Relaxed structures from a DFT study of interstitial H at the Si core of the basal 90° Shockley partial in SiC (P63mc)

They can include metastable forms and reference structures, such as a clean host or a free molecule. Learned potentials proposed many of the starting structures, and made any amorphous part.

The defect in the dipole's cell (C448HSi448, charge -1), relaxed in r2SCAN:
897
Lattice="19.5527 -20.1928 -1.5565 17.7566 20.1928 1.5522 0 0 12.3107" pbc="T T T"
Si 8.975 -2.388 -0.185
C 8.89 -5.505 -0.063
C 17.584 -17.968 -0.01
Si 19.371 -17.345 -0.007
C 19.455 -15.451 -0.009
Si 15.934 -14.802 -0.011
Si 21.242 -14.825 -0.01
C 15.968 -12.909 -0.011
C 21.283 -12.922 -0.013
Si 14.203 -12.28 -0.012
Si 19.51 -12.29 -0.011
Si 24.852 -12.309 -0.02
C 14.203 -10.405 -0.012
C 19.52 -10.398 -0.011
C 24.865 -10.398 -0.015
Si 12.428 -9.794 -0.014
Si 17.741 -9.768 -0.011
Si 23.084 -9.754 -0.012
Si 28.433 -9.758 -0.016
C 12.411 -7.919 -0.019
C 17.72 -7.875 -0.011
C 23.077 -7.844 -0.01
C 28.443 -7.831 -0.01
Si 8.883 -7.355 -0.036
Si 14.171 -7.286 -0.012
Si 19.49 -7.242 -0.01
Si 24.86 -7.193 -0.01
Si 30.236 -7.204 -0.017
C 14.13 -5.408 -0.009
C 19.436 -5.352 -0.009
C 24.831 -5.283 -0.005
C 30.266 -5.291 -0.02
Si 10.645 -4.889 -0.02
Si 5.41 -4.814 -0.021
Si 15.874 -4.75 -0.007
Si 21.202 -4.705 -0.01
Si 32.092 -4.699 -0.01
Si 26.622 -4.606 0.028
C 10.654 -3.058 -0.01
C 5.493 -2.927 -0.018
C 15.773 -2.859 -0.001
C 21.084 -2.811 -0.013
C 32.19 -2.809 -0.012
Si 13.989 -2.256 0.002
Si 3.793 -2.239 0.011
Si 19.266 -2.198 -0.007
Si 24.647 -2.103 0.008
Si 30.411 -2.111 -0.02
C 13.783 -0.368 0.026
C 19.051 -0.314 -0.004
C 36.022 -0.307 -0.002
C 26.565 -2.675 0.086
C 4.059 -0.347 0.072
Si 5.934 0.243 0.123
Si 11.991 0.227 0.07
Si 27.309 0.557 0.296
Si 9.406 0.203 1.201
C 8.074 -3.029 1.362
Si 25.141 0.526 1.389
C 8.967 2.095 1.413
C 20.235 -17.982 1.536
C 22.12 -15.467 1.53
C 16.805 -15.436 1.528
Si 23.919 -14.851 1.522
Si 18.582 -14.812 1.528
C 13.323 -12.887 1.528
C 18.622 -12.915 1.527
C 23.953 -12.939 1.521
Si 16.854 -12.286 1.527
Si 22.177 -12.296 1.525
C 11.548 -10.412 1.526
C 16.859 -10.401 1.527
C 22.191 -10.395 1.527
C 27.54 -10.408 1.522
Si 9.772 -9.81 1.523
Si 15.083 -9.78 1.527
Si 20.408 -9.763 1.528
Si 25.76 -9.752 1.524
C 9.765 -7.944 1.511
C 15.063 -7.896 1.525
C 20.391 -7.863 1.529
C 25.763 -7.831 1.528
Si 11.53 -7.328 1.525
Si 16.824 -7.259 1.528
Si 22.168 -7.224 1.529
Si 27.55 -7.182 1.533
C 6.258 -5.457 1.516
C 11.509 -5.466 1.528
C 16.772 -5.373 1.531
C 22.119 -5.331 1.529
C 27.559 -5.265 1.544
Si 8.03 -4.879 1.457
Si 13.242 -4.789 1.529
Si 18.527 -4.727 1.53
Si 23.894 -4.671 1.531
Si 29.39 -4.651 1.533
C 2.894 -2.873 1.542
C 13.168 -2.898 1.54
C 18.411 -2.834 1.532
C 23.775 -2.779 1.531
C 29.465 -2.761 1.534
Si 6.375 -2.359 1.526
Si 11.397 -2.313 1.525
Si 16.61 -2.218 1.54
Si 21.941 -2.173 1.529
Si 33.131 -2.178 1.532
C 21.688 -0.293 1.527
C 33.397 -0.289 1.521
Si 19.894 0.327 1.538
Si 35.178 0.331 1.535
Si 29.945 0.37 1.505
C 14.379 2.176 1.549
C 19.72 2.219 1.54
C 30.073 2.276 1.548
Si 5.182 2.796 1.545
Si 10.752 2.757 1.515
Si 16.152 2.82 1.544
Si 21.467 2.863 1.538
Si 31.849 2.88 1.539
C 5.249 4.697 1.536
C 10.687 4.659 1.53
C 16.065 4.711 1.541
C 21.392 4.749 1.543
C 31.917 4.773 1.543
Si 7.056 5.308 1.508
Si 12.468 5.315 1.539
Si 17.836 5.353 1.541
Si 23.145 5.401 1.549
Si 28.418 5.456 1.548
C 7.077 7.23 1.526
C 12.443 7.225 1.54
C 17.796 7.249 1.542
C 23.116 7.283 1.546
C 28.422 7.324 1.544
Si 10.654 7.855 1.537
Si 16.012 7.868 1.542
Si 21.34 7.885 1.543
Si 26.647 7.914 1.548
C 10.658 9.772 1.541
C 16.007 9.762 1.544
C 21.327 9.764 1.542
C 26.642 9.777 1.538
Si 14.229 10.4 1.544
Si 19.558 10.394 1.543
Si 24.866 10.382 1.539
C 14.253 12.305 1.547
C 19.572 12.285 1.545
C 24.866 12.25 1.535
Si 16.041 12.927 1.547
Si 21.347 12.897 1.542
C 21.391 14.779 1.543
Si 27.667 -2.077 1.608
C 11.155 -0.423 1.591
C 1.351 -0.319 1.554
C 16.389 -0.333 1.557
Si 3.155 0.301 1.569
Si 14.569 0.283 1.582
C 3.355 2.193 1.552
C 24.898 2.383 1.551
Si 26.639 3 1.601
C 26.654 4.86 1.58
C 16.1 14.819 1.55
Si 17.895 15.447 1.55
C 18.013 17.343 1.557
Si 16.263 17.991 1.555
C 6.747 -0.523 1.759
C 28.166 -0.25 1.768
C 8.279 -0.528 2.472
Si 8.81 -2.359 2.905
Si 8.883 -7.342 3.045
C 8.879 -5.481 3.02
Si 10.619 -4.834 3.049
Si 24.682 -2.111 3.04
C 24.401 -0.235 2.993
C 30.83 -0.247 3.026
Si 22.56 0.357 3.042
Si 7.941 2.719 2.972
C 7.954 4.642 3.026
C 17.575 -17.967 3.069
Si 19.365 -17.344 3.071
C 19.452 -15.45 3.068
Si 15.946 -14.787 3.068
Si 21.239 -14.824 3.067
C 15.975 -12.901 3.068
C 21.281 -12.922 3.065
Si 14.205 -12.283 3.068
Si 19.509 -12.29 3.067
Si 24.854 -12.311 3.058
C 14.206 -10.408 3.067
C 19.519 -10.398 3.067
C 24.867 -10.399 3.063
Si 12.431 -9.799 3.064
Si 17.74 -9.77 3.067
Si 23.084 -9.756 3.065
Si 28.433 -9.758 3.064
C 12.418 -7.929 3.059
C 17.719 -7.877 3.067
C 23.076 -7.846 3.067
C 28.443 -7.83 3.073
Si 14.173 -7.287 3.063
Si 19.489 -7.243 3.068
Si 24.859 -7.197 3.067
Si 30.236 -7.203 3.076
C 14.133 -5.409 3.064
C 19.434 -5.354 3.069
C 24.832 -5.289 3.067
C 30.266 -5.29 3.085
Si 5.411 -4.819 3.065
Si 15.874 -4.749 3.07
Si 21.2 -4.707 3.068
Si 32.091 -4.697 3.076
Si 26.623 -4.615 3.073
C 5.499 -2.941 3.073
C 10.576 -2.938 3.055
C 15.77 -2.855 3.076
C 21.078 -2.816 3.067
C 32.19 -2.805 3.082
C 26.571 -2.69 3.074
Si 3.788 -2.249 3.082
Si 13.98 -2.25 3.084
Si 19.264 -2.2 3.072
Si 30.416 -2.105 3.072
C 3.976 -0.351 3.112
C 13.698 -0.368 3.139
C 19.042 -0.316 3.07
C 36.017 -0.305 3.085
Si 5.768 0.24 3.147
Si 0.511 0.319 3.099
Si 17.246 0.309 3.084
Si 32.571 0.355 3.058
C 6.069 2.131 3.068
C 11.661 2.119 3.086
C 17.066 2.203 3.08
C 22.346 2.245 3.08
C 32.709 2.252 3.077
C 27.518 2.376 3.144
Si 2.488 2.829 3.094
Si 13.452 2.781 3.089
Si 18.823 2.841 3.077
Si 24.065 2.924 3.095
Si 34.482 2.866 3.078
Si 29.269 2.986 3.087
C 13.375 4.68 3.08
C 18.737 4.729 3.079
C 24.024 4.801 3.099
C 29.296 4.845 3.081
Si 9.758 5.279 3.064
Si 15.156 5.334 3.081
Si 20.498 5.372 3.08
Si 25.776 5.449 3.107
Si 31.065 5.428 3.081
C 9.757 7.208 3.075
C 15.121 7.237 3.081
C 20.46 7.262 3.081
C 25.764 7.316 3.092
Si 7.977 7.865 3.069
Si 13.332 7.86 3.081
Si 18.682 7.876 3.081
Si 23.991 7.904 3.085
Si 29.307 7.914 3.082
C 13.332 9.765 3.083
C 18.671 9.763 3.082
C 23.981 9.771 3.079
Si 11.553 10.42 3.081
Si 16.898 10.397 3.083
Si 22.21 10.389 3.08
C 11.57 12.341 3.085
C 16.92 12.294 3.085
C 22.217 12.27 3.08
Si 13.369 12.948 3.086
Si 18.7 12.916 3.085
Si 23.991 12.867 3.073
C 13.418 14.843 3.09
C 18.757 14.805 3.088
Si 20.541 15.426 3.085
Si 15.227 15.463 3.09
C 15.342 17.359 3.093
Si 18.916 17.977 3.097
Si 11.82 0.218 3.186
Si 27.873 0.559 3.438
Si 8.341 0.213 4.293
C 8.06 -3.008 4.496
Si 29.969 0.536 4.479
C 8.796 2.081 4.503
C 20.231 -17.98 4.609
Si 22.036 -17.36 4.612
C 22.119 -15.465 4.604
C 16.803 -15.438 4.608
Si 18.58 -14.813 4.608
Si 23.918 -14.849 4.597
C 13.32 -12.893 4.607
C 18.622 -12.916 4.606
C 23.953 -12.938 4.597
Si 16.854 -12.286 4.607
Si 22.177 -12.296 4.602
C 11.549 -10.413 4.603
C 16.859 -10.401 4.607
C 22.19 -10.395 4.604
C 27.539 -10.41 4.599
Si 9.773 -9.81 4.598
Si 15.083 -9.779 4.605
Si 20.408 -9.762 4.605
Si 25.76 -9.752 4.602
C 9.766 -7.946 4.583
C 15.062 -7.894 4.604
C 20.392 -7.862 4.606
C 25.761 -7.83 4.607
Si 11.529 -7.325 4.589
Si 16.823 -7.259 4.606
Si 22.17 -7.222 4.606
Si 27.545 -7.175 4.612
C 6.259 -5.463 4.597
C 11.508 -5.46 4.582
C 16.771 -5.373 4.608
C 22.125 -5.326 4.607
C 27.536 -5.244 4.623
Si 8.022 -4.87 4.556
Si 13.249 -4.801 4.603
Si 18.526 -4.728 4.608
Si 23.904 -4.666 4.604
Si 29.341 -4.6 4.61
C 2.896 -2.867 4.623
C 13.182 -2.92 4.612
C 18.41 -2.835 4.611
C 23.807 -2.766 4.595
C 29.34 -2.629 4.608
Si 11.416 -2.366 4.625
Si 6.379 -2.3 4.609
Si 16.611 -2.219 4.615
Si 21.95 -2.171 4.599
Si 33.132 -2.175 4.613
C 1.367 -0.319 4.646
C 16.402 -0.333 4.622
C 21.687 -0.293 4.575
C 33.37 -0.284 4.616
Si 14.594 0.285 4.639
Si 19.89 0.326 4.599
Si 35.163 0.334 4.623
Si 25.111 0.385 4.59
C 3.37 2.188 4.636
C 14.395 2.179 4.622
C 19.714 2.219 4.615
C 24.95 2.285 4.629
C 30.137 2.389 4.622
Si 10.682 2.684 4.598
Si 5.202 2.782 4.628
Si 16.159 2.823 4.619
Si 21.458 2.862 4.614
Si 31.887 2.93 4.619
C 10.654 4.619 4.61
C 5.256 4.687 4.616
C 16.069 4.713 4.619
C 21.388 4.75 4.619
C 26.657 4.835 4.647
C 31.938 4.805 4.62
Si 7.063 5.295 4.588
Si 12.451 5.295 4.616
Si 17.838 5.355 4.618
Si 23.137 5.415 4.624
Si 28.422 5.441 4.63
C 7.08 7.222 4.604
C 12.435 7.214 4.618
C 17.797 7.25 4.62
C 23.11 7.291 4.623
C 28.423 7.313 4.623
Si 10.652 7.855 4.614
Si 16.013 7.869 4.619
Si 21.337 7.889 4.621
Si 26.649 7.913 4.626
C 10.657 9.772 4.619
C 16.007 9.763 4.621
C 21.326 9.767 4.619
C 26.643 9.775 4.616
Si 14.23 10.403 4.622
Si 19.556 10.395 4.621
Si 24.868 10.383 4.616
C 14.253 12.307 4.625
C 19.572 12.285 4.623
C 24.867 12.255 4.612
Si 16.042 12.928 4.625
Si 21.347 12.896 4.62
C 16.1 14.821 4.628
C 21.39 14.778 4.622
Si 17.895 15.449 4.628
C 18.012 17.346 4.635
Si 16.26 17.992 4.634
Si 27.377 -2.059 4.668
C 6.596 -0.403 4.688
Si 3.183 0.297 4.67
Si 26.663 2.971 4.67
C 11.025 -0.536 4.835
C 26.884 -0.23 4.793
C 9.483 -0.556 5.513
Si 8.976 -2.388 5.97
C 17.578 -17.968 6.146
Si 19.367 -17.345 6.149
C 19.454 -15.451 6.147
Si 15.934 -14.801 6.147
Si 21.241 -14.825 6.145
C 15.968 -12.909 6.145
C 21.283 -12.922 6.143
Si 14.202 -12.281 6.145
Si 19.51 -12.291 6.144
Si 24.852 -12.309 6.136
C 14.203 -10.405 6.143
C 19.52 -10.398 6.144
C 24.865 -10.398 6.141
Si 12.428 -9.794 6.141
Si 17.741 -9.769 6.145
Si 23.083 -9.755 6.143
Si 28.433 -9.759 6.139
C 12.411 -7.919 6.136
C 17.72 -7.875 6.145
C 23.076 -7.845 6.145
C 28.443 -7.832 6.146
Si 8.883 -7.355 6.12
Si 14.171 -7.286 6.143
Si 19.489 -7.242 6.145
Si 24.858 -7.196 6.146
Si 30.235 -7.203 6.139
C 8.89 -5.505 6.092
C 14.13 -5.408 6.146
C 19.435 -5.352 6.146
C 24.829 -5.287 6.15
C 30.263 -5.288 6.136
Si 10.645 -4.889 6.136
Si 5.41 -4.814 6.134
Si 15.875 -4.75 6.148
Si 21.201 -4.706 6.145
Si 32.083 -4.688 6.146
C 10.654 -3.058 6.146
C 5.494 -2.927 6.137
C 21.083 -2.812 6.141
C 32.168 -2.785 6.143
Si 19.265 -2.198 6.147
Si 30.377 -2.104 6.132
C 19.049 -0.314 6.149
C 24.227 -0.261 6.099
C 30.65 -0.216 6.091
Si 22.485 0.349 6.125
Si 32.497 0.366 6.133
C 11.687 2.12 6.141
C 22.338 2.246 6.148
Si 7.952 2.723 6.091
Si 24.06 2.933 6.15
C 7.958 4.645 6.125
Si 9.758 5.283 6.144
Si 7.977 7.864 6.146
Si 26.62 -4.616 6.183
C 15.773 -2.859 6.155
C 26.562 -2.687 6.24
Si 13.989 -2.256 6.157
Si 3.794 -2.239 6.167
Si 24.64 -2.113 6.163
C 13.783 -0.368 6.182
C 4.06 -0.347 6.228
C 36.016 -0.305 6.156
Si 11.991 0.227 6.226
Si 0.501 0.32 6.171
Si 17.239 0.309 6.164
C 6.1 2.14 6.184
C 17.063 2.202 6.161
C 32.697 2.253 6.159
C 27.505 2.356 6.223
Si 13.464 2.793 6.152
Si 18.821 2.839 6.157
Si 29.263 2.939 6.178
Si 34.477 2.863 6.162
C 13.38 4.687 6.155
C 18.737 4.728 6.158
C 24.022 4.804 6.156
C 29.289 4.816 6.169
Si 15.159 5.337 6.156
Si 20.498 5.371 6.158
Si 25.778 5.443 6.177
Si 31.059 5.418 6.161
C 9.758 7.21 6.152
C 15.122 7.238 6.157
C 20.46 7.261 6.159
C 25.765 7.312 6.165
Si 13.333 7.859 6.156
Si 18.682 7.876 6.159
Si 23.991 7.902 6.161
Si 29.307 7.914 6.16
C 13.333 9.763 6.158
C 18.671 9.763 6.16
C 23.982 9.77 6.156
Si 11.555 10.415 6.159
Si 16.898 10.397 6.161
Si 22.21 10.389 6.158
C 11.576 12.331 6.163
C 16.92 12.295 6.163
C 22.217 12.269 6.158
Si 13.37 12.948 6.165
Si 18.7 12.917 6.162
Si 23.991 12.864 6.152
C 13.421 14.845 6.169
C 18.757 14.807 6.166
Si 20.541 15.429 6.164
Si 15.227 15.465 6.168
C 15.341 17.362 6.172
Si 18.918 17.978 6.177
Si 5.935 0.242 6.279
Si 27.161 0.537 6.512
Si 9.406 0.203 7.357
C 8.074 -3.029 7.518
Si 8.031 -4.879 7.612
Si 25.072 0.535 7.558
C 8.967 2.094 7.568
C 20.234 -17.982 7.69
C 22.12 -15.467 7.685
C 16.804 -15.437 7.685
Si 23.919 -14.851 7.677
Si 18.58 -14.812 7.684
C 13.323 -12.888 7.684
C 18.622 -12.915 7.683
C 23.953 -12.939 7.677
Si 16.853 -12.287 7.683
Si 22.177 -12.296 7.681
C 11.548 -10.412 7.681
C 16.859 -10.401 7.682
C 22.19 -10.395 7.682
C 27.54 -10.408 7.678
Si 9.772 -9.81 7.678
Si 15.083 -9.78 7.682
Si 20.407 -9.763 7.683
Si 25.76 -9.752 7.68
C 9.765 -7.944 7.666
C 15.063 -7.896 7.681
C 20.391 -7.863 7.684
C 25.762 -7.832 7.684
Si 11.529 -7.328 7.681
Si 16.824 -7.259 7.684
Si 22.167 -7.225 7.684
Si 27.55 -7.184 7.689
C 6.258 -5.457 7.671
C 11.509 -5.466 7.684
C 16.772 -5.373 7.686
C 22.118 -5.331 7.685
C 27.558 -5.268 7.7
Si 13.242 -4.789 7.684
Si 18.527 -4.727 7.686
Si 23.893 -4.674 7.687
Si 29.387 -4.651 7.69
C 2.893 -2.873 7.697
C 13.168 -2.898 7.696
C 18.411 -2.834 7.688
C 23.772 -2.782 7.687
C 29.457 -2.758 7.693
Si 6.375 -2.359 7.682
Si 11.397 -2.313 7.681
Si 16.61 -2.218 7.695
Si 21.937 -2.174 7.685
Si 33.118 -2.173 7.689
C 11.155 -0.423 7.747
C 1.352 -0.319 7.708
C 16.389 -0.333 7.712
C 21.681 -0.293 7.679
C 33.36 -0.282 7.668
Si 3.155 0.301 7.724
Si 14.569 0.283 7.737
Si 19.888 0.327 7.691
Si 35.16 0.333 7.686
Si 29.928 0.387 7.701
C 3.355 2.193 7.707
C 14.379 2.176 7.704
C 19.718 2.22 7.694
C 30.077 2.283 7.718
C 24.9 2.389 7.701
Si 5.182 2.796 7.7
Si 10.752 2.756 7.67
Si 16.152 2.82 7.7
Si 21.464 2.864 7.692
Si 31.851 2.885 7.706
C 5.249 4.697 7.691
C 10.687 4.659 7.686
C 16.065 4.711 7.697
C 21.39 4.75 7.697
C 31.918 4.775 7.701
C 26.657 4.853 7.723
Si 7.056 5.308 7.664
Si 12.468 5.315 7.694
Si 17.836 5.353 7.697
Si 23.143 5.403 7.703
Si 28.422 5.452 7.705
C 7.077 7.23 7.682
C 12.443 7.225 7.696
C 17.796 7.249 7.697
C 23.115 7.284 7.7
C 28.423 7.32 7.698
Si 10.654 7.855 7.693
Si 16.012 7.868 7.698
Si 21.34 7.886 7.698
Si 26.648 7.914 7.701
C 10.658 9.772 7.697
C 16.006 9.763 7.699
C 21.327 9.765 7.697
C 26.643 9.777 7.692
Si 14.229 10.401 7.699
Si 19.557 10.394 7.698
Si 24.867 10.382 7.694
C 14.253 12.306 7.703
C 19.573 12.285 7.7
C 24.866 12.25 7.69
Si 16.041 12.928 7.703
Si 21.348 12.897 7.697
C 16.099 14.822 7.706
C 21.392 14.779 7.699
Si 17.894 15.448 7.706
C 18.01 17.344 7.712
Si 16.259 17.993 7.711
Si 27.661 -2.089 7.754
Si 26.652 2.996 7.753
C 6.748 -0.524 7.914
C 28.152 -0.243 7.856
C 8.279 -0.528 8.627
Si 8.81 -2.359 9.061
C 24.379 -0.235 9.146
Si 7.941 2.719 9.127
C 17.579 -17.968 9.223
Si 19.366 -17.344 9.226
C 19.452 -15.45 9.223
Si 15.942 -14.791 9.225
Si 21.239 -14.824 9.222
C 15.974 -12.903 9.223
C 21.281 -12.922 9.22
Si 14.205 -12.283 9.224
Si 19.509 -12.29 9.222
Si 24.854 -12.311 9.213
C 14.205 -10.407 9.222
C 19.519 -10.398 9.222
C 24.867 -10.399 9.219
Si 12.431 -9.799 9.219
Si 17.74 -9.77 9.222
Si 23.084 -9.756 9.221
Si 28.433 -9.758 9.219
C 12.418 -7.929 9.214
C 17.719 -7.877 9.223
C 23.076 -7.846 9.222
C 28.443 -7.83 9.229
Si 8.883 -7.342 9.2
Si 14.173 -7.287 9.218
Si 19.489 -7.243 9.223
Si 24.859 -7.196 9.223
Si 30.236 -7.203 9.232
C 8.879 -5.481 9.175
C 14.133 -5.409 9.219
C 19.434 -5.354 9.225
C 24.832 -5.289 9.223
C 30.265 -5.289 9.242
Si 5.411 -4.819 9.22
Si 10.619 -4.834 9.204
Si 15.874 -4.749 9.225
Si 21.2 -4.707 9.224
Si 32.09 -4.697 9.232
Si 26.623 -4.616 9.228
C 5.499 -2.941 9.228
C 10.576 -2.938 9.211
C 15.77 -2.855 9.232
C 21.078 -2.816 9.224
C 32.189 -2.806 9.239
C 26.569 -2.689 9.225
Si 3.788 -2.249 9.236
Si 13.98 -2.25 9.24
Si 19.263 -2.199 9.228
Si 24.678 -2.112 9.196
Si 30.417 -2.101 9.235
C 19.042 -0.316 9.227
C 36.013 -0.305 9.231
C 30.806 -0.249 9.206
Si 0.509 0.319 9.249
Si 17.245 0.309 9.24
Si 22.544 0.358 9.198
Si 32.548 0.352 9.226
C 6.069 2.131 9.223
C 11.661 2.119 9.241
C 17.066 2.203 9.236
C 22.344 2.247 9.232
C 32.706 2.249 9.239
Si 2.487 2.829 9.249
Si 13.452 2.781 9.244
Si 18.822 2.841 9.233
Si 34.478 2.864 9.237
C 7.954 4.642 9.181
C 13.375 4.68 9.235
C 18.737 4.729 9.235
C 29.294 4.843 9.24
Si 9.758 5.279 9.22
Si 15.156 5.334 9.237
Si 20.499 5.372 9.236
Si 31.063 5.426 9.241
C 9.757 7.208 9.23
C 15.12 7.237 9.237
C 20.46 7.262 9.236
C 25.764 7.317 9.242
Si 7.977 7.864 9.225
Si 13.332 7.86 9.236
Si 18.682 7.876 9.236
Si 23.991 7.904 9.239
Si 29.307 7.914 9.238
C 13.331 9.765 9.238
C 18.671 9.764 9.237
C 23.981 9.771 9.234
Si 11.553 10.42 9.237
Si 16.898 10.397 9.238
Si 22.21 10.389 9.236
C 11.569 12.343 9.241
C 16.92 12.295 9.24
C 22.217 12.27 9.235
Si 18.7 12.916 9.24
Si 23.991 12.867 9.229
Si 13.368 12.951 9.24
C 13.415 14.849 9.242
C 18.757 14.806 9.243
Si 20.541 15.426 9.24
Si 15.224 15.467 9.244
C 15.333 17.364 9.247
C 3.977 -0.351 9.266
C 13.698 -0.368 9.294
Si 5.768 0.24 9.302
Si 11.82 0.218 9.342
C 27.507 2.389 9.293
Si 24.063 2.93 9.252
Si 29.264 2.979 9.258
C 24.023 4.804 9.251
Si 25.777 5.449 9.257
Si 18.916 17.978 9.251
Si 27.849 0.561 9.548
Si 8.341 0.213 10.449
C 9.765 -7.946 10.739
Si 11.528 -7.326 10.744
C 11.508 -5.46 10.737
Si 8.022 -4.87 10.711
C 8.059 -3.008 10.651
C 21.688 -0.292 10.735
Si 25.107 0.39 10.74
Si 29.906 0.518 10.72
C 8.796 2.081 10.658
Si 7.063 5.295 10.743
C 20.234 -17.98 10.764
Si 22.037 -17.36 10.767
C 22.119 -15.465 10.76
C 16.804 -15.439 10.763
Si 18.581 -14.813 10.763
Si 23.918 -14.849 10.752
C 13.321 -12.892 10.763
C 18.622 -12.916 10.762
C 23.953 -12.938 10.752
Si 16.853 -12.286 10.762
Si 22.177 -12.295 10.758
C 11.549 -10.412 10.758
C 16.858 -10.401 10.762
C 22.191 -10.395 10.76
C 27.539 -10.409 10.755
Si 9.772 -9.811 10.753
Si 15.083 -9.779 10.76
Si 20.408 -9.762 10.761
Si 25.761 -9.751 10.758
C 15.062 -7.894 10.759
C 20.393 -7.861 10.762
C 25.762 -7.829 10.762
Si 16.823 -7.259 10.761
Si 22.17 -7.221 10.761
Si 27.546 -7.173 10.768
C 6.258 -5.463 10.752
C 16.771 -5.373 10.764
C 22.125 -5.325 10.762
C 27.537 -5.241 10.779
Si 13.248 -4.801 10.758
Si 18.526 -4.727 10.764
Si 23.905 -4.664 10.761
Si 29.342 -4.595 10.768
C 2.896 -2.867 10.777
C 13.182 -2.92 10.768
C 18.41 -2.835 10.767
C 23.808 -2.764 10.752
C 29.346 -2.624 10.77
Si 11.416 -2.366 10.781
Si 6.379 -2.3 10.764
Si 16.611 -2.219 10.771
Si 21.951 -2.17 10.757
Si 33.139 -2.18 10.768
Si 27.37 -2.043 10.819
C 6.596 -0.403 10.843
C 1.366 -0.319 10.798
C 16.403 -0.333 10.778
C 33.387 -0.291 10.762
Si 3.183 0.296 10.823
Si 14.595 0.285 10.795
Si 19.891 0.326 10.757
Si 35.169 0.331 10.772
C 3.369 2.188 10.791
C 14.395 2.179 10.778
C 19.715 2.219 10.77
C 24.941 2.289 10.779
C 30.124 2.382 10.789
Si 10.682 2.684 10.754
Si 5.202 2.782 10.783
Si 16.16 2.823 10.775
Si 21.459 2.863 10.771
Si 31.875 2.918 10.781
Si 26.649 2.984 10.825
C 10.654 4.619 10.765
C 5.256 4.687 10.771
C 16.07 4.713 10.774
C 21.389 4.751 10.774
C 26.651 4.847 10.795
C 31.935 4.798 10.778
Si 12.451 5.295 10.771
Si 17.839 5.355 10.774
Si 23.139 5.415 10.781
Si 28.42 5.444 10.786
C 7.08 7.222 10.759
C 12.434 7.214 10.773
C 17.798 7.25 10.775
C 23.112 7.291 10.778
C 28.423 7.316 10.778
Si 10.652 7.855 10.769
Si 16.013 7.869 10.775
Si 21.338 7.889 10.776
Si 26.648 7.912 10.78
C 10.657 9.772 10.774
C 16.007 9.763 10.776
C 21.326 9.766 10.775
C 26.642 9.775 10.77
Si 14.23 10.403 10.776
Si 19.556 10.395 10.776
Si 24.868 10.383 10.772
C 14.253 12.308 10.778
C 19.572 12.285 10.778
C 24.867 12.254 10.767
Si 16.042 12.928 10.779
Si 21.347 12.896 10.775
C 16.1 14.821 10.781
C 21.39 14.778 10.777
Si 17.894 15.449 10.782
C 18.011 17.346 10.788
Si 16.259 17.992 10.787
C 26.843 -0.229 10.888
C 11.025 -0.536 10.991
C 9.483 -0.556 11.668
H 28.759 0.58 11.917
Si 7.952 2.723 12.246
C 24.238 -0.254 12.256
C 30.771 -0.259 12.263
Si 0.504 0.32 12.325
Si 17.24 0.309 12.32
Si 32.539 0.346 12.294
Si 22.498 0.351 12.286
C 6.1 2.14 12.339
C 11.687 2.12 12.297
C 17.064 2.202 12.317
C 22.338 2.246 12.305
C 32.705 2.243 12.314
Si 13.464 2.793 12.308
Si 18.823 2.839 12.313
Si 24.063 2.928 12.31
Si 29.24 2.946 12.329
Si 34.479 2.86 12.316
C 7.957 4.645 12.281
C 13.38 4.687 12.31
C 18.738 4.728 12.313
C 24.023 4.803 12.312
C 29.287 4.826 12.326
Si 9.758 5.283 12.299
Si 15.159 5.337 12.311
Si 20.499 5.37 12.314
Si 25.779 5.443 12.335
Si 31.056 5.419 12.316
C 9.758 7.21 12.307
C 15.122 7.238 12.313
C 20.461 7.261 12.315
C 25.765 7.313 12.322
Si 7.977 7.864 12.302
Si 13.333 7.859 12.311
Si 18.682 7.876 12.314
Si 23.992 7.902 12.317
Si 29.307 7.915 12.315
C 13.333 9.763 12.313
C 18.671 9.763 12.315
C 23.982 9.77 12.312
Si 11.555 10.415 12.314
Si 16.898 10.397 12.315
Si 22.21 10.389 12.313
C 11.576 12.33 12.318
C 16.92 12.295 12.318
C 22.217 12.269 12.313
Si 13.371 12.945 12.319
Si 18.7 12.917 12.317
Si 23.991 12.864 12.308
C 13.424 14.839 12.322
C 18.756 14.807 12.32
Si 20.541 15.429 12.319
Si 15.229 15.462 12.322
C 15.347 17.357 12.326
Si 18.917 17.978 12.331
C 27.465 2.427 12.384
